Relaxed structures: In0.1875Al0.75Ga0.0625As/Al0.6875Ga0.3125As on GaAs(001)

Each layer is strained to the substrate's lattice, and an alloy is one quasirandom cell.

A superlattice of the two layers (Al36As48Ga8In4), relaxed in r2SCAN:
96
Lattice="7.9917 0 0 0 7.9917 0 0 0 34.4922" pbc="T T T"
Al 4 3.993 0.728
Al 4 0.005 0.771
In 7.987 0.004 0.777
Ga 7.988 3.993 0.759
As 2.02 3.987 2.166
As 5.971 3.993 2.183
As 2.098 0.012 2.289
As 5.893 0.004 2.306
Al 2.028 5.962 3.617
Al 2.03 2.033 3.657
Al 5.961 2.032 3.667
Al 5.959 5.961 3.656
As 0.003 2.097 5.026
As 0.017 5.895 4.989
As 3.991 2.008 5.14
As 3.971 5.982 5.102
Al 0.024 4.014 6.535
Al 3.978 4.012 6.543
In 0.025 7.976 6.542
Al 3.971 7.974 6.549
As 5.989 4.097 7.907
As 2.012 3.997 8.003
As 5.895 7.892 8.024
As 2.097 0.003 8.12
Al 2.035 2.036 9.489
In 5.956 2.035 9.484
Al 2.031 5.96 9.486
Al 5.959 5.955 9.482
As 7.99 5.897 10.847
As 0.096 2.091 10.941
As 3.995 5.972 10.969
As 3.894 2.011 11.064
Ga 0.017 4.017 12.416
Al 3.981 4.014 12.448
In 0.016 7.965 12.417
Al 3.979 7.968 12.422
As 5.999 4 13.848
As 1.995 4.019 13.885
As 5.897 7.987 13.924
As 2.096 7.973 13.961
Al 2.008 2.015 15.311
Al 5.983 2.013 15.3
Al 2.007 5.98 15.349
Al 5.982 5.978 15.31
As 3.999 2.023 16.743
As 7.988 1.998 16.716
As 7.98 5.994 16.733
As 4.005 5.968 16.76
Al 7.988 0.004 18.147
Ga 3.999 0.003 18.151
Al 4 3.991 18.192
Al 7.988 3.992 18.15
As 1.994 0.002 19.574
As 5.997 0.004 19.581
As 1.988 3.994 19.584
As 6.004 3.992 19.591
Al 1.997 1.998 21.001
Al 5.995 1.997 21.008
Al 1.997 5.994 20.998
Al 5.995 5.994 21
As 0.002 1.995 22.426
As 3.994 1.994 22.422
As 0 5.997 22.42
As 3.996 5.996 22.417
Al 0.003 3.999 23.837
Ga 3.996 3.997 23.846
Al 0.002 7.989 23.843
Al 3.994 7.989 23.845
As 1.996 0.002 25.257
As 5.995 0 25.255
As 1.995 3.993 25.264
As 5.998 3.997 25.262
Al 1.996 1.992 26.681
Ga 5.994 1.994 26.681
Ga 1.997 5.998 26.679
Ga 5.994 5.999 26.68
As 0.003 1.999 28.107
As 3.993 1.991 28.096
As 0 5.994 28.107
As 3.996 6 28.096
Al 7.99 0.001 29.525
Al 3.997 3.995 29.496
Al 7.991 3.996 29.525
Ga 3.997 7.991 29.53
As 2.017 3.997 30.925
As 5.975 4 30.924
As 1.992 0 30.958
As 5.999 7.99 30.958
Al 2.017 2.013 32.362
Al 5.975 2.014 32.356
Al 2.017 5.98 32.365
Al 5.975 5.98 32.364
As 7.989 2.087 33.73
As 7.99 5.905 33.738
As 3.999 1.988 33.811
As 3.997 6.005 33.819
